Relaxed structures: Rb4SeS4

Shear strain was applied to Rb4SeS4 between [110] and [001]. The strain is the decrease of the right angle between them, in hundredths of a radian. Indices refer to the conventional cell of the ordered crystal (P-43m). Only the atoms relaxed in the strained cells.

Rb4SeS4 (P-43m), +1.5% shear strain between [110] and [001], relaxed in PBE (VASP):
{"group": "Cm", "cell": {"a": 9.651, "b": 9.65, "c": 6.824, "beta": 90.86}, "sites": [["Rb", "2a", 0.2164, 0, 0.2164], ["Rb", "2a", 0.2811, 0.5, 0.219], ["Rb", "4b", 0, 0.2177, 0.7823], ["S", "2a", 0.2078, 0.5, 0.7088], ["S", "2a", 0.2962, 0, 0.7028], ["S", "4b", 0.4989, 0.2059, 0.2941], ["Se", "2a", 0.0007, 0.5, 0.5]]}

Rb4SeS4 (P-43m), +3% shear strain between [110] and [001], relaxed in PBE (VASP):
{"group": "Cm", "cell": {"a": 9.651, "b": 9.65, "c": 6.825, "beta": 91.72}, "sites": [["Rb", "2a", 0.2148, 0, 0.2154], ["Rb", "2a", 0.2799, 0.5, 0.2203], ["Rb", "4b", 0.5, 0.2822, 0.7825], ["S", "2a", 0.21, 0.5, 0.7121], ["S", "2a", 0.2984, 0, 0.6995], ["S", "4b", 0.4977, 0.2059, 0.294], ["Se", "2a", 0.0014, 0.5, 0.4998]]}

Rb4SeS4 (P-43m), +4.5% shear strain between [110] and [001], relaxed in PBE (VASP):
{"group": "Cm", "cell": {"a": 9.653, "b": 9.65, "c": 6.826, "beta": 92.58}, "sites": [["Rb", "2a", 0.2132, 0, 0.2145], ["Rb", "2a", 0.2788, 0.5, 0.2217], ["Rb", "4b", 0.0001, 0.218, 0.7827], ["S", "2a", 0.212, 0.5, 0.7151], ["S", "2a", 0.3007, 0, 0.6963], ["S", "4b", 0.4966, 0.2061, 0.2938], ["Se", "2a", 0.0021, 0.5, 0.4995]]}
